Relaxed structures from a DFT study of interstitial N at the coincidence interface of IrAl(110) with Ta-terminated WC-type TaN(0001)

They can include metastable forms and reference structures, such as a clean host or a free molecule. Learned potentials proposed many of the starting structures, and made any amorphous part.

A periodic cell (Al54Ir54N49Ta64), relaxed in r2SCAN with the first 50 atoms held:
221
Lattice="8.9807 4.2335 0 -8.9807 8.4671 0 -0.5475 1.3397 24.128" pbc="T T T"
Ir -3.8 4.729 0.184
Ir -0.781 4.679 0.174
Ir 2.305 4.663 0.249
Al 0.721 6.828 0.224
Al 3.76 6.801 0.234
Al -5.242 6.853 0.241
Al -2.272 6.851 0.223
Ir -0.743 9.007 0.238
Ir 2.211 8.989 0.209
Al -2.178 2.548 0.258
Al 0.869 2.566 0.292
Al 3.873 2.607 0.28
Ir 5.349 4.683 0.311
Ir 8.356 4.711 0.299
Ir -6.637 8.971 0.268
Ir -3.69 8.994 0.253
Al -2.155 11.092 0.263
Al 0.787 11.089 0.253
N 6.431 4.882 20.532
N 3.621 5.139 20.525
N 0.834 5.423 20.512
N -1.95 5.707 20.502
N -4.744 5.977 20.511
N 5.324 7.54 20.527
N 2.542 7.819 20.501
N -0.244 8.087 20.492
N -3.048 8.346 20.498
N -5.87 8.606 20.514
N 1.433 10.465 20.53
N -1.383 10.711 20.544
N 0.279 13.097 20.529
N 1.943 2.751 20.558
N -0.867 3.027 20.556
N -4.211 10.957 20.553
Ta -1.684 7.385 21.946
Ta 0.398 1.987 22.042
Ta 4.907 4.146 22.007
Ta 2.093 4.402 21.99
Ta -0.686 4.708 21.983
Ta -3.432 4.993 21.979
Ta 6.559 6.486 22.028
Ta 3.816 6.78 21.996
Ta 1.089 7.094 21.966
Ta -4.498 7.653 21.966
Ta -7.346 7.911 21.991
Ta 2.78 9.493 21.986
Ta -0.026 9.739 22.005
Ta -2.857 9.975 22.02
Ta -5.717 10.211 22.03
Ta -1.227 12.38 22.002
Al -2.229 4.701 2.297
Al 0.777 4.704 2.302
Al 0.777 8.947 2.343
Al 3.76 8.939 2.317
Ir -0.698 2.588 2.401
Ir 2.308 2.583 2.43
Al 3.79 4.71 2.351
Al 6.798 4.713 2.392
Ir -6.695 6.843 2.417
Ir -3.714 6.837 2.386
Ir -0.728 6.825 2.362
Ir 2.268 6.825 2.363
Ir 5.273 6.827 2.381
Al -8.169 8.949 2.405
Al -5.18 8.953 2.393
Al -2.201 8.953 2.37
Ir -0.695 11.072 2.446
Ir -3.678 11.06 2.452
Al -2.205 2.602 4.483
Al 0.793 2.601 4.501
Al 3.79 2.601 4.52
Ir -3.704 4.716 4.468
Ir -0.709 4.713 4.466
Ir 2.284 4.713 4.482
Ir 5.281 4.722 4.512
Ir 8.275 4.721 4.53
Al -5.201 6.832 4.497
Al -2.209 6.828 4.474
Al 0.788 6.827 4.458
Al 3.781 6.831 4.468
Ir -6.692 8.949 4.531
Ir -3.698 8.946 4.518
Ir -0.706 8.944 4.497
Ir 2.286 8.948 4.478
Al -2.198 11.068 4.529
Al 0.789 11.067 4.519
Ir -0.707 2.599 6.607
Ir 2.281 2.603 6.623
Al -2.197 4.721 6.577
Al 0.792 4.72 6.584
Al 3.78 4.722 6.607
Al 6.77 4.72 6.631
Ir -6.699 6.834 6.62
Ir -3.702 6.837 6.59
Ir -0.698 6.838 6.568
Ir 2.292 6.835 6.571
Ir 5.285 6.842 6.59
Al -8.204 8.949 6.639
Al -5.209 8.952 6.628
Al -2.207 8.955 6.612
Al 0.805 8.954 6.587
Al 3.794 8.954 6.585
Ir -3.708 11.074 6.629
Ir -0.713 11.07 6.636
Al -2.2 2.613 8.741
Ir -3.679 4.722 8.671
Ir -0.691 4.731 8.663
Ir 2.284 4.741 8.694
Ir 5.266 4.742 8.716
Al -2.166 6.84 8.682
Al 0.819 6.84 8.706
Al 3.802 6.849 8.717
Ir -3.723 8.949 8.707
Ir 2.309 8.941 8.675
Ir -6.729 8.954 8.733
Ir -0.68 8.955 8.672
Al 0.77 2.61 8.764
Al 3.749 2.605 8.777
Ir 8.248 4.715 8.752
Al -5.207 6.834 8.751
Al -2.248 11.077 8.8
Al 0.773 11.068 8.802
Ir -3.609 6.763 10.722
Al -2.128 8.988 10.697
Ir -0.626 6.841 10.793
Al 0.867 8.926 10.818
Al -5.287 8.961 10.849
Al 3.865 8.976 10.826
Ir -0.743 2.668 10.881
Ir 2.195 2.667 10.902
Al -2.134 4.737 10.851
Al 0.789 4.761 10.867
Al 3.736 4.767 10.881
Al 6.703 4.752 10.901
Ir -6.714 6.804 10.856
Ir 2.356 6.882 10.855
Ir 5.296 6.899 10.866
Al -8.263 8.969 10.896
Ir -0.798 11.036 10.947
Ir -3.853 11.145 10.899
N -3.124 8.262 12.1
Ta 0.522 2.066 13.245
Ta -0.663 4.696 13.25
Ta -3.516 4.935 13.235
Ta 6.68 6.528 13.233
Ta 3.829 6.765 13.223
Ta 0.981 7.006 13.214
Ta 2.668 9.414 13.249
Ta -2.883 9.999 13.248
Ta 5.041 4.199 13.278
Ta 2.193 4.468 13.261
Ta -1.806 7.275 13.292
Ta -4.613 7.596 13.312
Ta -7.344 7.883 13.28
Ta -0.1 9.734 13.266
Ta -5.671 10.297 13.262
Ta -1.13 12.406 13.305
N 1.991 2.786 14.722
N -0.825 3.03 14.714
N 3.672 5.156 14.737
N 0.844 5.413 14.728
N -1.982 5.662 14.74
N -4.796 5.925 14.733
N 5.331 7.515 14.697
N 2.508 7.77 14.699
N -0.291 8.043 14.715
N 1.398 10.445 14.731
N -1.392 10.72 14.729
N -4.176 10.993 14.725
N 6.491 4.9 14.753
N -3.095 8.323 14.752
N -5.882 8.606 14.759
N -8.67 8.875 14.759
Ta 0.482 2.066 16.178
Ta 4.975 4.182 16.182
Ta 2.163 4.443 16.169
Ta -0.651 4.702 16.163
Ta -3.463 4.962 16.158
Ta 6.652 6.56 16.169
Ta 3.841 6.819 16.16
Ta 1.03 7.082 16.158
Ta -1.775 7.345 16.175
Ta -4.582 7.614 16.187
Ta -7.38 7.886 16.186
Ta 2.711 9.462 16.163
Ta -0.089 9.731 16.17
Ta -2.889 10.005 16.179
Ta -5.692 10.27 16.18
Ta -1.201 12.386 16.191
N 1.969 2.772 17.636
N -0.84 3.034 17.631
N 6.46 4.89 17.641
N 3.651 5.151 17.631
N 0.844 5.413 17.621
N -1.963 5.676 17.619
N -4.767 5.943 17.62
N 5.334 7.531 17.621
N 2.531 7.797 17.613
N -0.271 8.066 17.616
N -3.079 8.334 17.624
N -5.887 8.599 17.635
N -8.692 8.862 17.641
N 1.409 10.448 17.624
N -1.395 10.713 17.633
N -4.202 10.977 17.638
Ta 0.466 2.061 19.098
Ta 4.956 4.175 19.096
Ta 2.149 4.438 19.085
Ta -0.653 4.704 19.078
Ta -3.454 4.973 19.073
Ta 6.639 6.558 19.09
Ta 3.838 6.824 19.076
Ta 1.04 7.092 19.065
Ta -1.76 7.36 19.064
Ta -4.567 7.626 19.076
Ta -7.379 7.889 19.091
Ta 2.726 9.477 19.074
Ta -0.077 9.744 19.081
Ta -2.887 10.005 19.089
Ta -5.701 10.266 19.095
Ta -1.213 12.383 19.098

A periodic cell (Al54Ir54N49Ta64), relaxed in r2SCAN with the first 50 atoms held:
221
Lattice="8.9807 4.2335 0 -8.9807 8.4671 0 -0.5475 1.3397 24.128" pbc="T T T"
Ir -3.8 4.729 0.184
Ir -0.781 4.679 0.174
Ir 2.305 4.663 0.249
Al 0.721 6.828 0.224
Al 3.76 6.801 0.234
Al -5.242 6.853 0.241
Al -2.272 6.851 0.223
Ir -0.743 9.007 0.238
Ir 2.211 8.989 0.209
Al -2.178 2.548 0.258
Al 0.869 2.566 0.292
Al 3.873 2.607 0.28
Ir 5.349 4.683 0.311
Ir 8.356 4.711 0.299
Ir -6.637 8.971 0.268
Ir -3.69 8.994 0.253
Al -2.155 11.092 0.263
Al 0.787 11.089 0.253
N 6.431 4.882 20.532
N 3.621 5.139 20.525
N 0.834 5.423 20.512
N -1.95 5.707 20.502
N -4.744 5.977 20.511
N 5.324 7.54 20.527
N 2.542 7.819 20.501
N -0.244 8.087 20.492
N -3.048 8.346 20.498
N -5.87 8.606 20.514
N 1.433 10.465 20.53
N -1.383 10.711 20.544
N 0.279 13.097 20.529
N 1.943 2.751 20.558
N -0.867 3.027 20.556
N -4.211 10.957 20.553
Ta -1.684 7.385 21.946
Ta 0.398 1.987 22.042
Ta 4.907 4.146 22.007
Ta 2.093 4.402 21.99
Ta -0.686 4.708 21.983
Ta -3.432 4.993 21.979
Ta 6.559 6.486 22.028
Ta 3.816 6.78 21.996
Ta 1.089 7.094 21.966
Ta -4.498 7.653 21.966
Ta -7.346 7.911 21.991
Ta 2.78 9.493 21.986
Ta -0.026 9.739 22.005
Ta -2.857 9.975 22.02
Ta -5.717 10.211 22.03
Ta -1.227 12.38 22.002
Al -2.24 4.679 2.296
Al 0.765 4.682 2.302
Al 0.764 8.924 2.344
Al 3.748 8.916 2.318
Ir -0.709 2.565 2.4
Ir 2.297 2.559 2.429
Al 3.78 4.686 2.35
Al 6.788 4.689 2.392
Ir -6.707 6.819 2.418
Ir -3.726 6.813 2.387
Ir -0.741 6.802 2.362
Ir 2.255 6.803 2.363
Ir 5.262 6.803 2.381
Al -8.18 8.924 2.405
Al -5.192 8.928 2.394
Al -2.212 8.928 2.372
Ir -0.707 11.047 2.446
Ir -3.691 11.032 2.451
Al -2.226 2.559 4.479
Al 0.771 2.559 4.499
Al 3.768 2.556 4.518
Ir -3.728 4.676 4.467
Ir -0.734 4.674 4.462
Ir 2.261 4.673 4.479
Ir 5.258 4.675 4.507
Ir 8.254 4.678 4.527
Al -5.227 6.79 4.502
Al -2.235 6.787 4.477
Al 0.76 6.787 4.461
Al 3.758 6.79 4.462
Ir -6.715 8.906 4.533
Ir -3.723 8.901 4.522
Ir -0.732 8.904 4.5
Ir 2.259 8.908 4.481
Al -2.221 11.024 4.527
Al 0.767 11.025 4.522
Ir -0.738 2.543 6.597
Ir 2.251 2.54 6.619
Al -2.231 4.66 6.576
Al 0.756 4.662 6.579
Al 3.748 4.662 6.598
Al 6.739 4.661 6.625
Ir -6.735 6.776 6.63
Ir -3.741 6.776 6.601
Ir -0.742 6.782 6.57
Ir 2.26 6.782 6.564
Ir 5.249 6.777 6.578
Al -8.232 8.89 6.642
Al -5.244 8.889 6.636
Al -2.248 8.894 6.619
Al 0.755 8.897 6.601
Al 3.758 8.897 6.581
Ir -3.741 11.011 6.631
Ir -0.747 11.012 6.633
Al -2.239 2.538 8.727
Ir -3.728 4.636 8.662
Ir -0.737 4.639 8.655
Ir 2.251 4.66 8.674
Ir 5.225 4.664 8.71
Ir 8.21 4.657 8.733
Al -2.251 6.756 8.709
Al 0.781 6.762 8.67
Al 3.758 6.77 8.711
Ir -3.776 8.881 8.72
Ir -0.761 8.869 8.697
Ir 2.263 8.877 8.673
Al 0.738 2.533 8.754
Al 3.712 2.53 8.778
Al -5.252 6.759 8.785
Ir -6.764 8.87 8.754
Al -2.284 10.993 8.788
Al 0.706 10.995 8.814
Ir -0.686 6.647 10.687
Al 0.799 8.879 10.732
Al -2.201 4.645 10.833
Ir -3.717 6.724 10.812
Ir 2.293 6.767 10.81
Al -2.312 8.862 10.819
Al 3.814 8.86 10.826
Ir -0.775 2.573 10.874
Ir 2.174 2.565 10.892
Al 0.777 4.638 10.852
Al 3.698 4.667 10.873
Al 6.655 4.675 10.891
Ir 5.263 6.798 10.862
Al -8.32 8.882 10.902
Al -5.302 8.856 10.888
Ir 2.188 10.924 10.924
Ir -3.862 11.028 10.915
Ir -0.918 11.033 10.916
N -0.288 8.092 12.094
Ta 0.541 2.076 13.241
Ta -0.667 4.717 13.232
Ta -3.485 4.948 13.236
Ta 6.682 6.545 13.229
Ta 3.83 6.78 13.215
Ta 5.043 4.239 13.274
Ta 2.19 4.475 13.255
Ta 1.012 7.05 13.28
Ta -1.801 7.366 13.276
Ta -4.548 7.625 13.267
Ta -7.293 7.929 13.298
Ta 2.717 9.476 13.276
Ta -0.073 9.77 13.268
Ta -2.86 10.063 13.266
Ta -5.632 10.307 13.252
Ta -1.108 12.433 13.29
N 2.004 2.8 14.722
N -0.817 3.052 14.701
N 6.503 4.921 14.747
N 3.678 5.177 14.735
N 0.847 5.429 14.738
N -1.973 5.693 14.72
N -4.77 5.961 14.726
N 5.339 7.531 14.702
N 2.53 7.794 14.715
N -0.276 8.081 14.748
N -3.069 8.36 14.743
N 1.424 10.475 14.735
N -1.361 10.755 14.737
N -4.167 11.019 14.73
N -5.853 8.634 14.755
N -8.647 8.899 14.758
Ta 0.492 2.086 16.174
Ta 4.985 4.2 16.178
Ta 2.171 4.46 16.167
Ta -0.643 4.721 16.155
Ta -3.45 4.983 16.156
Ta 6.662 6.577 16.166
Ta 3.851 6.836 16.163
Ta 1.043 7.099 16.174
Ta -1.765 7.367 16.174
Ta -4.563 7.638 16.175
Ta -7.364 7.907 16.188
Ta 2.728 9.482 16.169
Ta -0.072 9.758 16.181
Ta -2.874 10.024 16.178
Ta -5.679 10.29 16.179
Ta -1.186 12.407 16.189
N 1.976 2.784 17.635
N -0.833 3.047 17.628
N 6.467 4.903 17.639
N 3.658 5.161 17.631
N 0.849 5.424 17.623
N -1.955 5.69 17.616
N -4.757 5.96 17.618
N 5.342 7.543 17.621
N 2.541 7.811 17.621
N -0.265 8.081 17.621
N -3.07 8.348 17.625
N -5.874 8.613 17.632
N -8.683 8.877 17.642
N 1.422 10.464 17.63
N -1.385 10.729 17.637
N -4.193 10.991 17.637
Ta 0.47 2.068 19.097
Ta 4.96 4.181 19.095
Ta 2.153 4.444 19.085
Ta -0.649 4.711 19.076
Ta -3.449 4.981 19.072
Ta 6.644 6.565 19.089
Ta 3.843 6.83 19.077
Ta 1.044 7.099 19.068
Ta -1.756 7.367 19.064
Ta -4.562 7.633 19.074
Ta -7.374 7.897 19.091
Ta 2.732 9.485 19.076
Ta -0.072 9.752 19.083
Ta -2.882 10.013 19.089
Ta -5.696 10.273 19.094
Ta -1.208 12.39 19.098

A periodic cell (Al54Ir54N49Ta64), relaxed in r2SCAN with the first 50 atoms held:
221
Lattice="8.9807 4.2335 0 -8.9807 8.4671 0 -0.5475 1.3397 24.128" pbc="T T T"
Ir -3.8 4.729 0.184
Ir -0.781 4.679 0.174
Ir 2.305 4.663 0.249
Al 0.721 6.828 0.224
Al 3.76 6.801 0.234
Al -5.242 6.853 0.241
Al -2.272 6.851 0.223
Ir -0.743 9.007 0.238
Ir 2.211 8.989 0.209
Al -2.178 2.548 0.258
Al 0.869 2.566 0.292
Al 3.873 2.607 0.28
Ir 5.349 4.683 0.311
Ir 8.356 4.711 0.299
Ir -6.637 8.971 0.268
Ir -3.69 8.994 0.253
Al -2.155 11.092 0.263
Al 0.787 11.089 0.253
N 6.431 4.882 20.532
N 3.621 5.139 20.525
N 0.834 5.423 20.512
N -1.95 5.707 20.502
N -4.744 5.977 20.511
N 5.324 7.54 20.527
N 2.542 7.819 20.501
N -0.244 8.087 20.492
N -3.048 8.346 20.498
N -5.87 8.606 20.514
N 1.433 10.465 20.53
N -1.383 10.711 20.544
N 0.279 13.097 20.529
N 1.943 2.751 20.558
N -0.867 3.027 20.556
N -4.211 10.957 20.553
Ta -1.684 7.385 21.946
Ta 0.398 1.987 22.042
Ta 4.907 4.146 22.007
Ta 2.093 4.402 21.99
Ta -0.686 4.708 21.983
Ta -3.432 4.993 21.979
Ta 6.559 6.486 22.028
Ta 3.816 6.78 21.996
Ta 1.089 7.094 21.966
Ta -4.498 7.653 21.966
Ta -7.346 7.911 21.991
Ta 2.78 9.493 21.986
Ta -0.026 9.739 22.005
Ta -2.857 9.975 22.02
Ta -5.717 10.211 22.03
Ta -1.227 12.38 22.002
Al -2.217 4.719 2.297
Al 0.788 4.724 2.303
Al 0.791 8.967 2.342
Al 3.772 8.958 2.319
Ir -0.686 2.607 2.401
Ir 2.321 2.605 2.431
Al 3.801 4.73 2.352
Al 6.809 4.733 2.391
Ir -0.715 6.844 2.362
Ir 2.28 6.845 2.364
Ir 5.285 6.845 2.382
Ir -6.681 6.864 2.417
Ir -3.7 6.856 2.385
Al -8.156 8.97 2.403
Al -5.167 8.973 2.392
Al -2.187 8.973 2.369
Ir -0.682 11.093 2.445
Ir -3.666 11.079 2.451
Al -2.182 2.635 4.483
Al 0.816 2.638 4.5
Al 3.816 2.638 4.521
Ir -3.678 4.748 4.468
Ir -0.685 4.747 4.467
Ir 2.309 4.755 4.486
Ir 5.304 4.755 4.512
Ir 8.3 4.756 4.529
Al -5.175 6.866 4.494
Al -2.179 6.862 4.469
Al 0.812 6.863 4.463
Al 3.803 6.867 4.47
Ir -6.666 8.987 4.527
Ir -3.67 8.981 4.515
Ir -0.677 8.979 4.495
Ir 2.31 8.983 4.48
Al -2.174 11.104 4.527
Al 0.815 11.103 4.516
Ir -0.676 2.649 6.609
Ir 2.314 2.659 6.617
Al -2.162 4.766 6.577
Al 0.825 4.771 6.589
Al 3.814 4.771 6.611
Al 6.801 4.766 6.632
Ir -6.66 6.886 6.611
Ir -3.655 6.885 6.579
Ir -0.663 6.884 6.572
Ir 2.328 6.896 6.584
Ir 5.317 6.879 6.592
Al -8.168 9.002 6.631
Al -5.167 9.005 6.621
Al -2.147 9.003 6.595
Al 0.837 9.005 6.602
Al 3.829 9.004 6.584
Ir -3.669 11.123 6.633
Ir -0.673 11.12 6.634
Al -2.165 2.676 8.747
Ir -3.634 4.783 8.656
Ir -0.654 4.8 8.673
Ir 2.325 4.813 8.693
Ir 5.308 4.787 8.739
Ir 8.289 4.784 8.741
Al -5.113 6.906 8.704
Al -2.123 6.898 8.708
Al 0.859 6.912 8.709
Al 3.843 6.912 8.726
Ir -6.678 9.018 8.716
Ir -3.621 9.021 8.669
Ir -0.639 9.008 8.695
Ir 2.357 9.024 8.693
Al 0.809 2.673 8.763
Al 3.786 2.684 8.778
Al -2.175 11.134 8.807
Al 0.821 11.136 8.793
Al -5.046 9.096 10.664
Ir -6.543 6.861 10.77
Ir -3.555 6.89 10.779
Ir -0.563 6.944 10.839
Al -2.096 8.988 10.837
Al 0.931 9.044 10.828
Ir -0.719 2.757 10.886
Ir 2.208 2.779 10.883
Al -2.115 4.838 10.859
Al 0.818 4.846 10.869
Al 3.776 4.838 10.885
Al 6.761 4.835 10.899
Ir 2.384 6.966 10.858
Ir 5.325 6.978 10.87
Al 3.93 9.045 10.851
Al -8.238 9.053 10.872
Ir -0.726 11.119 10.907
Ir -3.754 11.157 10.936
N -5.959 8.429 12.105
Ta -3.511 4.921 13.245
Ta 6.669 6.521 13.236
Ta 3.827 6.748 13.225
Ta 0.969 6.994 13.212
Ta -1.857 7.244 13.215
Ta -5.693 10.228 13.229
Ta 0.493 2.058 13.255
Ta 5.023 4.179 13.294
Ta 2.196 4.435 13.261
Ta -0.664 4.694 13.252
Ta -4.613 7.51 13.301
Ta 2.624 9.398 13.251
Ta -0.151 9.684 13.266
Ta -2.903 9.995 13.265
Ta -1.169 12.371 13.297
Ta -7.421 7.831 13.352
N 1.983 2.763 14.713
N -0.835 3.019 14.714
N 3.661 5.138 14.743
N 0.837 5.396 14.725
N -1.99 5.651 14.723
N -4.806 5.902 14.744
N 5.323 7.497 14.704
N 2.499 7.751 14.694
N -0.319 8.02 14.697
N -3.109 8.299 14.721
N -1.415 10.701 14.745
N -4.212 10.967 14.725
N 6.469 4.882 14.757
N -5.91 8.569 14.761
N -8.697 8.854 14.773
N 1.369 10.403 14.757
Ta 0.47 2.051 16.179
Ta 4.959 4.165 16.186
Ta 2.152 4.427 16.17
Ta -0.66 4.689 16.161
Ta -3.472 4.948 16.161
Ta 6.642 6.545 16.173
Ta 3.831 6.804 16.161
Ta 1.019 7.065 16.152
Ta -1.79 7.331 16.157
Ta -4.592 7.595 16.181
Ta -7.398 7.864 16.204
Ta 2.7 9.442 16.166
Ta -0.107 9.712 16.174
Ta -2.909 9.982 16.173
Ta -5.708 10.253 16.177
Ta -1.218 12.369 16.196
N 1.96 2.761 17.636
N -0.848 3.025 17.632
N 6.45 4.879 17.643
N 3.642 5.14 17.633
N 0.836 5.404 17.619
N -1.969 5.668 17.614
N -4.775 5.932 17.621
N 5.326 7.52 17.623
N 2.522 7.785 17.614
N -0.283 8.052 17.61
N -3.088 8.32 17.619
N -5.895 8.587 17.634
N -8.705 8.852 17.648
N 1.4 10.432 17.631
N -1.408 10.7 17.633
N -4.214 10.964 17.636
Ta 0.461 2.056 19.099
Ta 4.951 4.168 19.097
Ta 2.144 4.432 19.086
Ta -0.657 4.699 19.077
Ta -3.458 4.968 19.073
Ta 6.635 6.553 19.091
Ta 3.834 6.818 19.077
Ta 1.035 7.087 19.063
Ta -1.765 7.354 19.059
Ta -4.571 7.62 19.075
Ta -7.384 7.883 19.094
Ta 2.722 9.47 19.076
Ta -0.083 9.737 19.081
Ta -2.893 9.998 19.088
Ta -5.706 10.259 19.095
Ta -1.218 12.376 19.101

A periodic cell (Al54Ir54N49Ta64), relaxed in r2SCAN with the first 50 atoms held:
221
Lattice="8.9807 4.2335 0 -8.9807 8.4671 0 -0.5475 1.3397 24.128" pbc="T T T"
Ir -3.8 4.729 0.184
Ir -0.781 4.679 0.174
Ir 2.305 4.663 0.249
Al 0.721 6.828 0.224
Al 3.76 6.801 0.234
Al -5.242 6.853 0.241
Al -2.272 6.851 0.223
Ir -0.743 9.007 0.238
Ir 2.211 8.989 0.209
Al -2.178 2.548 0.258
Al 0.869 2.566 0.292
Al 3.873 2.607 0.28
Ir 5.349 4.683 0.311
Ir 8.356 4.711 0.299
Ir -6.637 8.971 0.268
Ir -3.69 8.994 0.253
Al -2.155 11.092 0.263
Al 0.787 11.089 0.253
N 6.431 4.882 20.532
N 3.621 5.139 20.525
N 0.834 5.423 20.512
N -1.95 5.707 20.502
N -4.744 5.977 20.511
N 5.324 7.54 20.527
N 2.542 7.819 20.501
N -0.244 8.087 20.492
N -3.048 8.346 20.498
N -5.87 8.606 20.514
N 1.433 10.465 20.53
N -1.383 10.711 20.544
N 0.279 13.097 20.529
N 1.943 2.751 20.558
N -0.867 3.027 20.556
N -4.211 10.957 20.553
Ta -1.684 7.385 21.946
Ta 0.398 1.987 22.042
Ta 4.907 4.146 22.007
Ta 2.093 4.402 21.99
Ta -0.686 4.708 21.983
Ta -3.432 4.993 21.979
Ta 6.559 6.486 22.028
Ta 3.816 6.78 21.996
Ta 1.089 7.094 21.966
Ta -4.498 7.653 21.966
Ta -7.346 7.911 21.991
Ta 2.78 9.493 21.986
Ta -0.026 9.739 22.005
Ta -2.857 9.975 22.02
Ta -5.717 10.211 22.03
Ta -1.227 12.38 22.002
Al -2.245 4.665 2.296
Al 0.76 4.668 2.301
Al 3.776 4.672 2.35
Al 0.761 8.908 2.345
Al 3.743 8.902 2.318
Ir -0.712 2.549 2.399
Ir 2.294 2.544 2.426
Al 6.784 4.673 2.39
Ir -6.711 6.803 2.417
Ir -3.73 6.798 2.387
Ir -0.745 6.787 2.363
Ir 2.251 6.788 2.362
Ir 5.257 6.789 2.38
Al -8.183 8.908 2.404
Al -5.196 8.911 2.394
Al -2.216 8.912 2.372
Ir -3.695 11.016 2.45
Ir -0.712 11.029 2.446
Al -2.234 2.533 4.474
Al 0.764 2.53 4.495
Al 3.76 2.526 4.516
Ir -0.744 4.648 4.463
Ir 2.252 4.647 4.473
Ir 5.25 4.647 4.504
Ir 8.245 4.647 4.525
Ir -3.738 4.651 4.469
Al -5.232 6.763 4.505
Al -2.246 6.76 4.48
Al 0.748 6.761 4.461
Al 3.747 6.764 4.46
Ir -6.722 8.875 4.527
Ir -3.73 8.873 4.524
Ir -0.741 8.874 4.503
Ir 2.251 8.883 4.481
Al -2.228 10.994 4.526
Al 0.761 10.996 4.521
Ir -0.755 2.504 6.592
Ir 2.238 2.493 6.603
Al -2.25 4.626 6.577
Al 0.743 4.62 6.574
Al 3.733 4.619 6.59
Al 6.728 4.621 6.617
Ir -6.744 6.739 6.627
Ir -3.752 6.739 6.614
Ir -0.76 6.742 6.578
Ir 2.241 6.747 6.556
Ir 5.239 6.742 6.569
Al -5.251 8.849 6.641
Al -8.241 8.851 6.637
Al -2.26 8.853 6.626
Al 0.739 8.859 6.605
Al 3.743 8.861 6.587
Ir -3.748 10.968 6.628
Ir -0.757 10.971 6.635
Ir 2.226 4.572 8.643
Al -2.261 2.492 8.724
Al 0.721 2.484 8.741
Ir -3.747 4.595 8.67
Ir -0.765 4.599 8.658
Ir 5.22 4.608 8.692
Ir 8.194 4.608 8.729
Al 0.732 6.705 8.665
Al 3.753 6.71 8.666
Ir -6.777 8.832 8.744
Ir -3.78 8.826 8.74
Ir -0.781 8.832 8.706
Ir 2.236 8.819 8.683
Al 3.702 2.476 8.766
Al -5.283 6.712 8.8
Al -2.26 6.716 8.753
Al -2.294 10.942 8.791
Al 0.703 10.944 8.8
Ir 2.256 6.545 10.653
Al 0.721 4.57 10.841
Ir -0.693 6.696 10.797
Ir 5.225 6.724 10.829
Al 0.742 8.797 10.779
Al 3.759 8.818 10.793
Ir -0.794 2.517 10.866
Ir 2.159 2.499 10.889
Al -2.215 4.599 10.851
Al 3.709 4.563 10.85
Al 6.641 4.605 10.883
Ir -3.749 6.649 10.851
Al -8.354 8.839 10.898
Al -5.323 8.807 10.889
Al -2.284 8.778 10.871
Ir -0.89 10.938 10.926
Ir 2.111 10.942 10.923
Ir -3.856 10.953 10.905
N 2.525 7.928 12.088
Ta 0.544 2.088 13.237
Ta 2.188 4.498 13.239
Ta -0.653 4.722 13.234
Ta 6.68 6.55 13.221
Ta 1.005 7.113 13.243
Ta -1.787 7.338 13.25
Ta 5.042 4.244 13.264
Ta -3.456 4.985 13.278
Ta 3.831 6.829 13.261
Ta -4.516 7.649 13.274
Ta -7.282 7.953 13.295
Ta 2.722 9.53 13.307
Ta -0.085 9.805 13.263
Ta -2.829 10.064 13.255
Ta -5.614 10.315 13.25
Ta -1.101 12.46 13.298
N 2.01 2.82 14.706
N -0.814 3.057 14.705
N 6.506 4.934 14.744
N 3.676 5.192 14.738
N 0.85 5.455 14.718
N -1.963 5.704 14.725
N -4.756 5.981 14.746
N 5.346 7.541 14.716
N 2.534 7.83 14.747
N -0.271 8.096 14.721
N -3.055 8.375 14.74
N -1.357 10.77 14.739
N -4.159 11.029 14.73
N -5.842 8.655 14.756
N -8.641 8.913 14.758
N 1.432 10.499 14.75
Ta 0.497 2.097 16.173
Ta 4.987 4.212 16.174
Ta 2.173 4.474 16.159
Ta -0.637 4.731 16.155
Ta -3.444 4.992 16.169
Ta 6.667 6.586 16.169
Ta 3.855 6.847 16.175
Ta 1.044 7.113 16.167
Ta -1.756 7.382 16.165
Ta -4.556 7.653 16.179
Ta -7.358 7.923 16.191
Ta 2.734 9.502 16.188
Ta -0.067 9.767 16.175
Ta -2.869 10.036 16.177
Ta -5.675 10.305 16.176
Ta -1.182 12.418 16.188
N 1.979 2.795 17.632
N -0.83 3.055 17.628
N 6.47 4.909 17.64
N 3.66 5.168 17.631
N 0.853 5.434 17.619
N -1.949 5.7 17.616
N -4.75 5.972 17.627
N 5.346 7.551 17.629
N 2.541 7.819 17.625
N -0.262 8.09 17.619
N -3.064 8.357 17.622
N -5.87 8.624 17.634
N -8.681 8.886 17.642
N 1.422 10.474 17.635
N -1.382 10.737 17.634
N -4.19 10.999 17.635
Ta 0.472 2.073 19.096
Ta 4.962 4.185 19.094
Ta 2.154 4.448 19.083
Ta -0.647 4.716 19.075
Ta -3.446 4.986 19.076
Ta 6.646 6.569 19.09
Ta 3.844 6.834 19.08
Ta 1.045 7.103 19.067
Ta -1.753 7.372 19.062
Ta -4.559 7.639 19.076
Ta -7.372 7.902 19.091
Ta 2.734 9.49 19.08
Ta -0.071 9.756 19.083
Ta -2.88 10.017 19.088
Ta -5.695 10.278 19.093
Ta -1.207 12.394 19.097
